Relaxed point defects in PdSnSe (P213)

Each is one defect in a periodic cell, named by the atoms that it adds and removes. Nearby atoms may have rearranged, and its site needn't be the most stable one. Unless it was free, the lattice is the bulk crystal's, which may come from another functional.

One Pd vacancy (Pd15Se16Sn16), relaxed in r2SCAN:
47
Lattice="6.331 -6.331 -6.331 6.331 6.331 -6.331 6.331 6.331 6.331" pbc="T T T"
Pd 9.471 0.028 -9.377
Sn 11.971 0.721 -8.769
Se 10.302 -2.352 -8.676
Se 10.317 3.971 -8.683
Se 8.723 0.818 -7.076
Sn 7.226 3.704 -7.094
Sn 13.428 3.938 -7.124
Sn 7.052 -2.438 -7.022
Pd 6.364 0.039 -6.292
Pd 9.615 3.14 -6.303
Sn 10.269 -0.793 -5.565
Sn 10.224 5.64 -5.61
Se 5.544 2.389 -5.506
Se 11.917 2.392 -5.513
Sn 16.366 5.568 -5.436
Se 7.141 -0.793 -3.953
Se 7.086 5.48 -4.043
Sn 8.75 2.428 -3.878
Se 13.48 5.586 -3.939
Pd 6.29 -3.156 -3.223
Pd 6.314 3.206 -3.156
Pd 12.69 3.285 -3.191
Pd 9.438 6.29 -3.156
Pd 3.175 -0.017 -3.125
Pd 9.484 -0.035 -3.124
Sn 11.899 0.895 -2.627
Sn 5.592 0.771 -2.389
Se 10.31 3.986 -2.36
Sn 11.869 7.097 -2.393
Se 2.288 0.755 -0.851
Se 8.72 0.825 -0.787
Se 8.709 7.141 -0.793
Sn 7.102 3.942 -0.739
Pd 6.37 0.039 0.033
Pd 3.175 3.107 -0.041
Pd 9.537 3.175 -0.017
Pd 6.37 6.364 0.039
Pd 9.538 9.484 -0.035
Se 11.811 2.288 0.755
Se 5.538 2.378 0.81
Sn 10.273 5.592 0.771
Sn 2.379 2.379 2.379
Sn 8.759 2.453 2.419
Se 7.156 5.544 2.389
Sn 8.784 8.75 2.428
Pd 6.296 3.207 3.153
Se 3.939 3.939 3.939
